Relaxed structures from a DFT study of Pb on Ru's site at the I2 stacking fault on (0001) in Ru (P63/mmc)

They can include metastable forms and reference structures, such as a clean host or a free molecule. Learned potentials proposed many of the starting structures, and made any amorphous part.

A guest at one site (PbRu143), relaxed in r2SCAN:
144
Lattice="8.1128 -4.6839 0 0 9.3679 0 -1.3521 -0.7807 25.6536" pbc="T T T"
Ru 6.763 -3.904 2.077
Ru 2.706 -1.56 2.075
Ru 5.411 -1.561 2.08
Ru 1.353 0.781 2.094
Ru 4.057 0.781 2.078
Ru 6.762 0.782 2.081
Ru 0.002 3.124 2.075
Ru 2.705 3.123 2.078
Ru 5.408 3.122 2.077
Ru 1.354 5.466 2.08
Ru 4.058 5.465 2.081
Ru 0.001 7.809 2.077
Ru 4.061 -2.342 4.208
Ru 6.763 -2.34 4.215
Ru 0.001 0 4.209
Ru 2.709 0 4.21
Ru 5.414 0.001 4.207
Ru 1.355 2.346 4.21
Ru 4.06 2.344 4.217
Ru 6.76 2.341 4.208
Ru 0.002 4.688 4.208
Ru 2.708 4.688 4.207
Ru 5.408 4.684 4.208
Ru 1.355 7.027 4.215
Ru 6.753 -3.901 6.332
Ru 2.706 -1.57 6.332
Ru 1.352 0.781 6.34
Ru 4.065 0.782 6.335
Ru 6.761 0.781 6.347
Ru -0.007 3.128 6.332
Ru 2.71 3.13 6.335
Ru 4.057 5.465 6.347
Ru -0.002 7.799 6.332
Ru 5.417 -1.566 6.354
Ru 5.4 3.118 6.353
Ru 1.352 5.474 6.354
Ru -0.028 -0.016 8.399
Ru 2.732 -0.015 8.401
Ru 1.353 2.374 8.401
Ru 4.06 -2.34 8.456
Ru 6.775 -2.349 8.474
Ru 5.411 -0.001 8.455
Ru 4.046 2.336 8.472
Ru 6.761 2.344 8.455
Ru 0.003 4.686 8.456
Ru 2.705 4.687 8.455
Ru 5.411 4.683 8.455
Ru 1.353 7.041 8.474
Ru 6.634 -3.918 10.619
Ru 2.767 -1.665 10.62
Ru 5.403 -1.566 10.598
Ru 4.17 0.766 10.621
Ru 6.752 0.776 10.59
Ru 5.399 3.117 10.597
Ru -0.058 3.229 10.62
Ru 2.748 3.229 10.621
Ru 1.345 5.462 10.598
Ru 4.049 5.46 10.59
Ru -0.076 7.704 10.619
Pb 1.349 0.779 10.684
Ru 5.439 -3.106 12.849
Ru 4.042 -0.767 12.827
Ru 6.767 -0.8 12.846
Ru 5.393 1.576 12.844
Ru 1.357 3.884 12.827
Ru 4.062 3.883 12.844
Ru 6.788 3.919 12.829
Ru 0.029 6.263 12.849
Ru 2.691 6.261 12.846
Ru 1.358 -0.859 12.929
Ru -0.065 1.606 12.929
Ru 2.78 1.605 12.928
Ru 4.053 -2.343 14.983
Ru 6.745 -2.334 14.986
Ru -0.006 -0.004 14.99
Ru 2.709 -0.003 14.99
Ru 5.406 0.002 14.985
Ru 1.352 2.348 14.99
Ru 4.069 2.349 14.987
Ru 6.762 2.34 14.984
Ru -0.003 4.681 14.983
Ru 2.705 4.681 14.985
Ru 5.408 4.686 14.984
Ru 1.351 7.009 14.986
Ru 5.406 -3.123 17.098
Ru 1.352 -0.78 17.102
Ru 4.057 -0.781 17.09
Ru 6.76 -0.777 17.097
Ru 0 1.561 17.102
Ru 2.703 1.561 17.103
Ru 5.412 1.56 17.097
Ru 1.352 3.904 17.09
Ru 4.057 3.907 17.097
Ru 6.76 3.903 17.089
Ru -0.002 6.243 17.098
Ru 2.707 6.243 17.097
Ru 4.054 -2.343 19.233
Ru 6.757 -2.343 19.226
Ru -0.005 -0.003 19.232
Ru 2.703 -0.003 19.231
Ru 5.405 -0.003 19.234
Ru 1.349 2.342 19.231
Ru 4.054 2.341 19.225
Ru 6.758 2.342 19.232
Ru -0.002 4.683 19.233
Ru 2.7 4.683 19.234
Ru 5.407 4.681 19.232
Ru 1.349 7.023 19.226
Ru 5.408 -3.123 21.362
Ru 1.351 -0.781 21.36
Ru 4.056 -0.781 21.356
Ru 6.759 -0.782 21.36
Ru -0.001 1.561 21.36
Ru 2.704 1.561 21.362
Ru 5.406 1.56 21.359
Ru 1.352 3.903 21.356
Ru 4.054 3.902 21.359
Ru 6.76 3.903 21.357
Ru -0.001 6.245 21.362
Ru 2.703 6.245 21.36
Ru 4.055 -2.342 23.486
Ru 6.759 -2.343 23.481
Ru -0.003 -0.002 23.485
Ru 2.703 -0.001 23.483
Ru 5.406 -0.001 23.488
Ru 1.351 2.342 23.483
Ru 4.055 2.341 23.481
Ru 6.759 2.341 23.484
Ru -0.001 4.683 23.486
Ru 2.702 4.682 23.488
Ru 5.407 4.683 23.484
Ru 1.351 7.024 23.481
Ru 5.411 -3.122 25.611
Ru -1.349 -0.779 25.603
Ru 1.353 -0.779 25.605
Ru 4.058 -0.78 25.608
Ru 6.762 -0.78 25.609
Ru 0.002 1.561 25.605
Ru 2.706 1.562 25.612
Ru 5.411 1.562 25.609
Ru 1.354 3.904 25.608
Ru 4.058 3.905 25.609
Ru 0.002 6.247 25.611
Ru 2.706 6.246 25.609

A guest at one site (PbRu143), relaxed in r2SCAN:
144
Lattice="8.1128 -4.6839 0 0 9.3679 0 -1.3521 -0.7807 25.6536" pbc="T T T"
Ru 6.76 -3.902 2.079
Ru 2.704 -1.559 2.081
Ru 5.409 -1.56 2.072
Ru 1.356 0.783 2.078
Ru 4.059 0.783 2.071
Ru 6.762 0.781 2.07
Ru 0.002 3.121 2.081
Ru 2.707 3.124 2.071
Ru 5.412 3.124 2.082
Ru 1.354 5.465 2.072
Ru 4.057 5.466 2.07
Ru 0.001 7.805 2.079
Ru 4.057 -2.338 4.213
Ru 6.763 -2.325 4.194
Ru 0.003 0.002 4.219
Ru 2.72 -0.003 4.195
Ru 5.412 0.002 4.204
Ru 4.062 2.345 4.212
Ru 6.753 2.334 4.196
Ru 1.358 2.357 4.195
Ru 0.003 4.683 4.213
Ru 2.708 4.686 4.204
Ru 5.398 4.682 4.196
Ru 1.367 7.019 4.194
Ru 6.73 -3.885 6.273
Ru 2.702 -1.561 6.345
Ru 5.404 -1.555 6.34
Ru 1.387 0.801 6.276
Ru 4.063 0.782 6.34
Ru 6.759 0.775 6.342
Ru -0.001 3.12 6.345
Ru 2.709 3.128 6.34
Ru 5.411 3.124 6.346
Ru 1.355 5.458 6.34
Ru 4.05 5.466 6.342
Ru 0.001 7.771 6.273
Ru 4.06 -2.341 8.468
Ru 6.737 -2.279 8.472
Pb 0.001 0.001 8.541
Ru 2.775 -0.009 8.473
Ru 5.411 0.001 8.475
Ru 4.057 2.342 8.467
Ru 6.722 2.29 8.473
Ru 1.38 2.407 8.473
Ru 0.002 4.686 8.468
Ru 2.707 4.685 8.475
Ru 5.344 4.676 8.473
Ru 1.395 6.974 8.472
Ru 2.687 -1.565 10.606
Ru 5.39 -1.573 10.62
Ru 4.047 0.794 10.62
Ru 6.767 0.77 10.621
Ru -0.011 3.109 10.606
Ru 2.711 3.108 10.62
Ru 5.404 3.12 10.606
Ru 1.333 5.455 10.62
Ru 4.05 5.476 10.621
Ru 6.66 -3.85 10.732
Ru 1.443 0.833 10.734
Ru -0.005 7.693 10.732
Ru 5.41 -3.118 12.842
Ru 1.349 -0.771 12.843
Ru 0.007 1.554 12.843
Ru 2.71 1.565 12.837
Ru 6.777 3.913 12.848
Ru 0.005 6.244 12.842
Ru 4.074 -0.771 12.859
Ru 6.76 -0.769 12.856
Ru 5.417 1.555 12.857
Ru 1.369 3.914 12.859
Ru 4.056 3.914 12.857
Ru 2.714 6.239 12.856
Ru 4.045 -2.337 14.99
Ru 6.755 -2.342 14.99
Ru -0.001 -0.001 14.986
Ru 2.705 0.001 14.988
Ru 5.407 -0.001 14.977
Ru 1.353 2.343 14.988
Ru 4.062 2.345 14.991
Ru 6.76 2.338 14.989
Ru -0.001 4.672 14.99
Ru 2.702 4.683 14.977
Ru 5.405 4.685 14.989
Ru 1.349 7.021 14.99
Ru 5.407 -3.122 17.09
Ru 1.352 -0.782 17.092
Ru 4.056 -0.78 17.099
Ru 6.759 -0.781 17.097
Ru -0.001 1.562 17.092
Ru 2.705 1.562 17.088
Ru 5.409 1.56 17.096
Ru 1.352 3.902 17.099
Ru 4.055 3.904 17.096
Ru 6.758 3.902 17.093
Ru 0 6.243 17.09
Ru 2.703 6.244 17.097
Ru 4.053 -2.343 19.226
Ru 6.757 -2.346 19.23
Ru -0.005 -0.003 19.224
Ru 2.7 -0.001 19.225
Ru 5.405 -0.002 19.219
Ru 1.349 2.339 19.225
Ru 4.054 2.341 19.228
Ru 6.758 2.342 19.228
Ru -0.003 4.681 19.226
Ru 2.7 4.682 19.219
Ru 5.407 4.682 19.228
Ru 1.347 7.025 19.23
Ru 5.406 -3.122 21.353
Ru 1.351 -0.781 21.355
Ru 4.055 -0.781 21.357
Ru 6.758 -0.782 21.355
Ru -0.001 1.56 21.355
Ru 2.702 1.56 21.352
Ru 5.407 1.56 21.356
Ru 1.351 3.903 21.357
Ru 4.054 3.903 21.356
Ru 6.76 3.903 21.363
Ru -0.001 6.243 21.353
Ru 2.702 6.244 21.355
Ru 4.054 -2.343 23.48
Ru 6.758 -2.343 23.481
Ru -0.002 -0.001 23.475
Ru 2.703 -0.001 23.48
Ru 5.407 -0.002 23.477
Ru 1.351 2.341 23.48
Ru 4.055 2.341 23.481
Ru 6.759 2.342 23.477
Ru -0.002 4.683 23.48
Ru 2.702 4.683 23.477
Ru 5.407 4.683 23.477
Ru 1.35 7.024 23.481
Ru 5.412 -3.122 25.598
Ru -1.35 -0.779 25.615
Ru 1.352 -0.779 25.599
Ru 4.058 -0.78 25.605
Ru 6.762 -0.781 25.602
Ru 0.002 1.561 25.599
Ru 2.707 1.563 25.6
Ru 5.412 1.564 25.599
Ru 1.354 3.905 25.605
Ru 4.06 3.904 25.599
Ru 0.002 6.247 25.598
Ru 2.705 6.247 25.602

A guest at one site (PbRu143), relaxed in r2SCAN:
144
Lattice="8.1128 -4.6839 0 0 9.3679 0 -1.3521 -0.7807 25.6536" pbc="T T T"
Ru 6.748 -3.896 2.061
Ru 2.707 -1.576 2.059
Ru 5.413 -1.562 2.076
Ru 1.354 0.782 2.081
Ru 4.073 0.788 2.06
Ru 6.762 0.782 2.07
Ru -0.011 3.132 2.059
Ru 2.719 3.133 2.06
Ru 5.407 3.122 2.074
Ru 1.354 5.469 2.076
Ru 4.058 5.465 2.07
Ru 0 7.792 2.061
Ru -0.042 -0.024 4.127
Ru 2.75 -0.024 4.126
Ru 1.355 2.394 4.126
Ru 4.065 -2.343 4.203
Ru 6.765 -2.339 4.212
Ru 5.416 -0.001 4.204
Ru 4.061 2.345 4.212
Ru 6.758 2.342 4.203
Ru 0.004 4.692 4.203
Ru 2.707 4.691 4.204
Ru 5.407 4.682 4.203
Ru 1.357 7.028 4.212
Pb 1.353 0.781 6.339
Ru 6.686 -3.897 6.361
Ru 2.735 -1.629 6.363
Ru 5.406 -1.561 6.364
Ru 4.129 0.787 6.361
Ru 6.761 0.78 6.365
Ru 5.41 3.123 6.366
Ru -0.044 3.183 6.363
Ru 2.746 3.183 6.361
Ru 1.351 5.462 6.364
Ru 4.056 5.465 6.365
Ru -0.032 7.738 6.361
Ru 4.065 -2.345 8.494
Ru 6.762 -2.341 8.486
Ru 5.416 -0.005 8.493
Ru 4.058 2.343 8.485
Ru 6.755 2.339 8.494
Ru 0.002 4.693 8.494
Ru 2.704 4.693 8.493
Ru 5.403 4.68 8.494
Ru 1.354 7.027 8.486
Ru -0.035 -0.02 8.562
Ru 2.737 -0.018 8.565
Ru 1.353 2.38 8.565
Ru 6.738 -3.915 10.638
Ru 2.709 -1.576 10.639
Ru 5.402 -1.565 10.616
Ru 1.341 0.774 10.607
Ru 4.067 0.768 10.637
Ru 6.75 0.775 10.626
Ru -0.011 3.134 10.639
Ru 2.698 3.138 10.637
Ru 5.4 3.118 10.62
Ru 1.345 5.46 10.616
Ru 4.046 5.458 10.626
Ru -0.021 7.793 10.638
Ru 4.06 -0.774 12.849
Ru 1.36 3.903 12.849
Ru 6.773 3.91 12.85
Ru 5.417 -3.118 12.857
Ru 1.36 -0.787 12.858
Ru 6.77 -0.777 12.856
Ru -0.001 1.572 12.858
Ru 2.722 1.572 12.859
Ru 5.414 1.568 12.854
Ru 4.065 3.905 12.854
Ru 0.009 6.25 12.857
Ru 2.713 6.251 12.856
Ru 4.055 -2.343 14.984
Ru 6.759 -2.343 14.981
Ru 0 0 14.981
Ru 2.703 -0.001 14.979
Ru 5.407 -0.001 14.984
Ru 1.351 2.341 14.979
Ru 4.055 2.341 14.981
Ru 6.759 2.341 14.983
Ru -0.001 4.683 14.984
Ru 2.703 4.683 14.984
Ru 5.407 4.683 14.983
Ru 1.351 7.025 14.981
Ru 5.409 -3.124 17.09
Ru 1.351 -0.78 17.089
Ru 4.056 -0.78 17.087
Ru 6.759 -0.781 17.088
Ru 0 1.56 17.089
Ru 2.703 1.561 17.089
Ru 5.409 1.56 17.088
Ru 1.352 3.902 17.087
Ru 4.056 3.904 17.088
Ru 6.762 3.904 17.087
Ru -0.001 6.246 17.09
Ru 2.704 6.244 17.088
Ru 4.054 -2.343 19.222
Ru 6.758 -2.343 19.22
Ru -0.004 -0.003 19.228
Ru 2.702 -0.002 19.221
Ru 5.405 -0.003 19.223
Ru 1.35 2.341 19.221
Ru 4.054 2.341 19.219
Ru 6.757 2.341 19.222
Ru -0.002 4.682 19.222
Ru 2.7 4.682 19.223
Ru 5.406 4.681 19.222
Ru 1.35 7.024 19.22
Ru 1.351 -0.781 21.347
Ru 4.055 -0.781 21.35
Ru 6.759 -0.781 21.349
Ru -0.001 1.56 21.347
Ru 5.407 1.561 21.35
Ru 1.351 3.903 21.35
Ru 4.055 3.903 21.35
Ru 6.761 3.903 21.349
Ru 2.703 6.244 21.349
Ru 5.407 -3.123 21.35
Ru 2.704 1.561 21.35
Ru -0.001 6.244 21.35
Ru 4.055 -2.343 23.472
Ru 6.759 -2.344 23.469
Ru -0.001 0 23.485
Ru 2.701 -0.001 23.469
Ru 5.408 -0.001 23.474
Ru 1.35 2.34 23.469
Ru 4.054 2.341 23.472
Ru 6.759 2.342 23.47
Ru -0.002 4.684 23.472
Ru 2.703 4.683 23.474
Ru 5.408 4.683 23.47
Ru 1.35 7.025 23.469
Ru 5.412 -3.121 25.601
Ru 1.357 -0.781 25.6
Ru 4.06 -0.78 25.596
Ru 6.762 -0.778 25.596
Ru 0.002 1.566 25.6
Ru 2.706 1.562 25.601
Ru 5.409 1.562 25.595
Ru 1.355 3.906 25.596
Ru 4.057 3.904 25.595
Ru 6.761 3.904 25.599
Ru 0.003 6.247 25.601
Ru 2.708 6.245 25.596

A guest at one site (PbRu143), relaxed in r2SCAN:
144
Lattice="8.1128 -4.6839 0 0 9.3679 0 -1.3521 -0.7807 25.6536" pbc="T T T"
Ru 6.687 -3.895 2.089
Ru 2.736 -1.629 2.089
Ru 5.406 -1.559 2.089
Pb 1.354 0.782 2.095
Ru 4.132 0.789 2.089
Ru 6.762 0.781 2.089
Ru 5.412 3.125 2.088
Ru -0.043 3.184 2.089
Ru 2.749 3.184 2.089
Ru 1.353 5.462 2.089
Ru 4.057 5.465 2.089
Ru -0.03 7.738 2.089
Ru 4.064 -2.342 4.242
Ru 6.765 -2.34 4.232
Ru 5.416 -0.001 4.243
Ru 4.059 2.344 4.232
Ru 6.759 2.342 4.243
Ru 0.004 4.691 4.242
Ru 2.707 4.691 4.243
Ru 5.408 4.683 4.243
Ru 1.356 7.029 4.232
Ru -0.04 -0.023 4.318
Ru 2.749 -0.023 4.32
Ru 1.355 2.392 4.32
Ru 6.748 -3.897 6.391
Ru 2.706 -1.576 6.393
Ru 5.413 -1.564 6.373
Ru 1.353 0.781 6.371
Ru 4.07 0.787 6.391
Ru 6.761 0.781 6.381
Ru -0.012 3.131 6.393
Ru 2.717 3.132 6.391
Ru 5.405 3.121 6.375
Ru 1.352 5.469 6.373
Ru 4.057 5.465 6.381
Ru -0.001 7.792 6.391
Ru 4.06 -2.342 8.492
Ru 6.762 -2.341 8.487
Ru 0 0 8.488
Ru 2.707 0 8.489
Ru 5.411 0 8.493
Ru 1.354 2.344 8.489
Ru 4.059 2.343 8.487
Ru 6.761 2.342 8.492
Ru 0.002 4.687 8.492
Ru 2.706 4.687 8.493
Ru 5.409 4.684 8.492
Ru 1.354 7.027 8.487
Ru 6.756 -3.913 10.624
Ru 2.698 -1.565 10.625
Ru 5.4 -1.563 10.621
Ru 1.343 0.775 10.603
Ru 4.05 0.772 10.623
Ru 6.752 0.775 10.617
Ru -0.006 3.119 10.625
Ru 2.693 3.122 10.623
Ru 5.401 3.119 10.624
Ru 1.346 5.458 10.621
Ru 4.047 5.46 10.617
Ru -0.011 7.807 10.624
Ru 5.421 -3.118 12.845
Ru 1.363 -0.781 12.843
Ru 4.063 -0.778 12.836
Ru 6.771 -0.78 12.841
Ru 0.005 1.571 12.843
Ru 2.714 1.567 12.845
Ru 5.412 1.569 12.839
Ru 1.358 3.908 12.836
Ru 4.065 3.903 12.839
Ru 6.768 3.907 12.837
Ru 0.01 6.253 12.845
Ru 2.71 6.254 12.841
Ru 4.056 -2.343 14.969
Ru 6.76 -2.343 14.969
Ru -0.002 -0.001 14.973
Ru 2.703 0 14.97
Ru 5.407 -0.001 14.97
Ru 1.351 2.341 14.97
Ru 4.054 2.341 14.969
Ru 6.759 2.341 14.969
Ru -0.001 4.683 14.969
Ru 2.702 4.683 14.97
Ru 5.407 4.684 14.969
Ru 1.351 7.026 14.969
Ru 5.408 -3.123 17.078
Ru 1.351 -0.78 17.074
Ru 4.056 -0.781 17.076
Ru 6.76 -0.78 17.077
Ru 0 1.56 17.074
Ru 2.704 1.561 17.079
Ru 5.409 1.56 17.076
Ru 1.352 3.903 17.076
Ru 4.055 3.904 17.076
Ru 6.762 3.904 17.074
Ru -0.001 6.245 17.078
Ru 2.704 6.244 17.077
Ru 4.054 -2.344 19.208
Ru 6.757 -2.345 19.205
Ru -0.003 -0.002 19.225
Ru 2.7 -0.002 19.207
Ru 5.406 -0.001 19.211
Ru 1.348 2.339 19.207
Ru 4.052 2.34 19.206
Ru 6.758 2.342 19.206
Ru -0.003 4.683 19.208
Ru 2.702 4.682 19.211
Ru 5.407 4.682 19.206
Ru 1.348 7.025 19.205
Ru 5.407 -3.123 21.345
Ru 1.353 -0.783 21.341
Ru 4.057 -0.781 21.336
Ru 6.759 -0.78 21.337
Ru -0.001 1.564 21.341
Ru 2.703 1.561 21.345
Ru 5.406 1.559 21.337
Ru 1.352 3.904 21.336
Ru 4.053 3.902 21.337
Ru 6.758 3.902 21.342
Ru -0.001 6.244 21.345
Ru 2.704 6.243 21.337
Ru 4.058 -2.345 23.473
Ru 6.747 -2.335 23.454
Ru -0.002 -0.001 23.473
Ru 2.716 0.004 23.455
Ru 5.406 -0.001 23.467
Ru 4.052 2.339 23.472
Ru 6.757 2.326 23.455
Ru 1.362 2.35 23.455
Ru -0.002 4.686 23.473
Ru 2.702 4.683 23.467
Ru 5.393 4.689 23.455
Ru 1.351 7.01 23.454
Ru 1.393 -0.803 25.52
Ru 0.001 1.607 25.52
Ru 6.723 3.881 25.521
Ru 5.412 -3.121 25.603
Ru 4.063 -0.782 25.594
Ru 6.763 -0.774 25.594
Ru 2.706 1.562 25.602
Ru 5.406 1.56 25.593
Ru 1.354 3.91 25.594
Ru 4.054 3.902 25.593
Ru 0.003 6.248 25.603
Ru 2.711 6.243 25.594

A guest at one site (PbRu143), relaxed in r2SCAN:
144
Lattice="8.1128 -4.6839 0 0 9.3679 0 -1.3521 -0.7807 25.6536" pbc="T T T"
Ru 2.705 -1.561 2.099
Ru 5.405 -1.559 2.108
Ru 4.062 0.786 2.108
Ru 6.763 0.777 2.108
Ru 0 3.123 2.099
Ru 2.711 3.125 2.108
Ru 5.409 3.123 2.098
Ru 1.352 5.46 2.108
Ru 4.054 5.469 2.108
Ru 6.722 -3.878 2.185
Ru 1.395 0.805 2.183
Ru 0.002 7.76 2.185
Ru 4.056 -2.338 4.234
Ru 0.003 0.001 4.232
Ru 5.412 0.002 4.24
Ru 4.063 2.346 4.237
Ru 0.003 4.681 4.234
Ru 2.708 4.686 4.24
Ru 6.762 -2.324 4.254
Ru 2.721 -0.004 4.252
Ru 6.751 2.333 4.252
Ru 1.357 2.359 4.252
Ru 5.396 4.68 4.252
Ru 1.368 7.018 4.254
Ru 6.758 -3.902 6.376
Ru 2.705 -1.561 6.373
Ru 5.407 -1.559 6.379
Ru 1.354 0.782 6.377
Ru 4.059 0.781 6.379
Ru 6.76 0.779 6.38
Ru 0.001 3.123 6.373
Ru 2.706 3.125 6.379
Ru 5.409 3.123 6.373
Ru 1.353 5.462 6.379
Ru 4.054 5.465 6.38
Ru 0 7.804 6.376
Ru 4.056 -2.341 8.487
Ru 6.762 -2.341 8.489
Ru 0.001 0.001 8.475
Ru 2.705 0.001 8.488
Ru 5.409 0 8.485
Ru 1.353 2.342 8.488
Ru 4.059 2.343 8.487
Ru 6.762 2.344 8.488
Ru 0.001 4.683 8.487
Ru 2.705 4.684 8.485
Ru 5.411 4.684 8.488
Ru 1.353 7.026 8.489
Ru 6.75 -3.905 10.615
Ru 2.694 -1.566 10.612
Ru 5.401 -1.567 10.612
Ru 1.346 0.777 10.618
Ru 4.047 0.778 10.613
Ru 6.754 0.777 10.615
Ru -0.009 3.116 10.612
Ru 2.697 3.116 10.613
Ru 5.399 3.117 10.611
Ru 1.343 5.461 10.612
Ru 4.05 5.46 10.615
Ru -0.007 7.798 10.615
Ru 5.414 -3.119 12.834
Ru 1.359 -0.773 12.835
Ru 4.067 -0.774 12.838
Ru 6.767 -0.772 12.837
Ru 0.01 1.564 12.835
Ru 2.708 1.563 12.832
Ru 5.419 1.563 12.837
Ru 1.364 3.909 12.838
Ru 4.063 3.911 12.837
Ru 6.773 3.911 12.846
Ru 0.006 6.248 12.834
Ru 2.715 6.246 12.837
Ru 4.055 -2.342 14.964
Ru 6.76 -2.342 14.965
Ru -0.003 -0.001 14.963
Ru 2.704 -0.001 14.964
Ru 5.407 -0.001 14.964
Ru 1.351 2.342 14.964
Ru 4.056 2.341 14.966
Ru 6.759 2.342 14.962
Ru -0.001 4.682 14.964
Ru 2.703 4.683 14.964
Ru 5.408 4.683 14.962
Ru 1.351 7.025 14.965
Ru 5.409 -3.123 17.066
Ru 1.351 -0.78 17.067
Ru 4.056 -0.781 17.072
Ru 6.76 -0.782 17.07
Ru -0.001 1.56 17.067
Ru 2.705 1.562 17.069
Ru 5.409 1.562 17.068
Ru 1.352 3.903 17.072
Ru 4.057 3.903 17.068
Ru 6.761 3.903 17.085
Ru 0 6.245 17.066
Ru 2.703 6.246 17.07
Ru 4.052 -2.343 19.204
Ru 6.758 -2.346 19.211
Ru -0.001 0 19.208
Ru 2.703 -0.001 19.203
Ru 5.405 -0.003 19.203
Ru 1.351 2.341 19.203
Ru 4.055 2.341 19.211
Ru 6.758 2.337 19.208
Ru -0.003 4.681 19.204
Ru 2.7 4.683 19.203
Ru 5.403 4.684 19.208
Ru 1.348 7.025 19.211
Ru 5.405 -3.108 21.325
Ru 1.365 -0.787 21.326
Ru 4.055 -0.781 21.335
Ru 6.76 -0.785 21.344
Ru 0.001 1.576 21.326
Ru 2.705 1.562 21.343
Ru 5.395 1.55 21.327
Ru 1.351 3.902 21.335
Ru 4.04 3.897 21.327
Ru 6.759 3.902 21.345
Ru 0.011 6.235 21.325
Ru 2.7 6.246 21.344
Ru 0.038 0.022 23.391
Ru 6.76 2.297 23.39
Ru 5.369 4.706 23.39
Ru 4.049 -2.34 23.465
Ru 6.758 -2.345 23.474
Ru 2.707 0.001 23.465
Ru 5.406 -0.007 23.465
Ru 1.355 2.344 23.465
Ru 4.055 2.341 23.474
Ru -0.002 4.677 23.465
Ru 2.697 4.685 23.465
Ru 1.348 7.025 23.474
Ru 2.709 -3.122 25.613
Ru 5.38 -3.054 25.613
Pb -1.351 -0.78 25.618
Ru 1.429 -0.787 25.612
Ru 4.059 -0.779 25.614
Ru 5.368 1.503 25.613
Ru 0.033 1.631 25.612
Ru 2.704 1.561 25.613
Ru -1.349 3.907 25.613
Ru 1.354 3.905 25.614
Ru 3.986 3.898 25.613
Ru 0.046 6.186 25.613
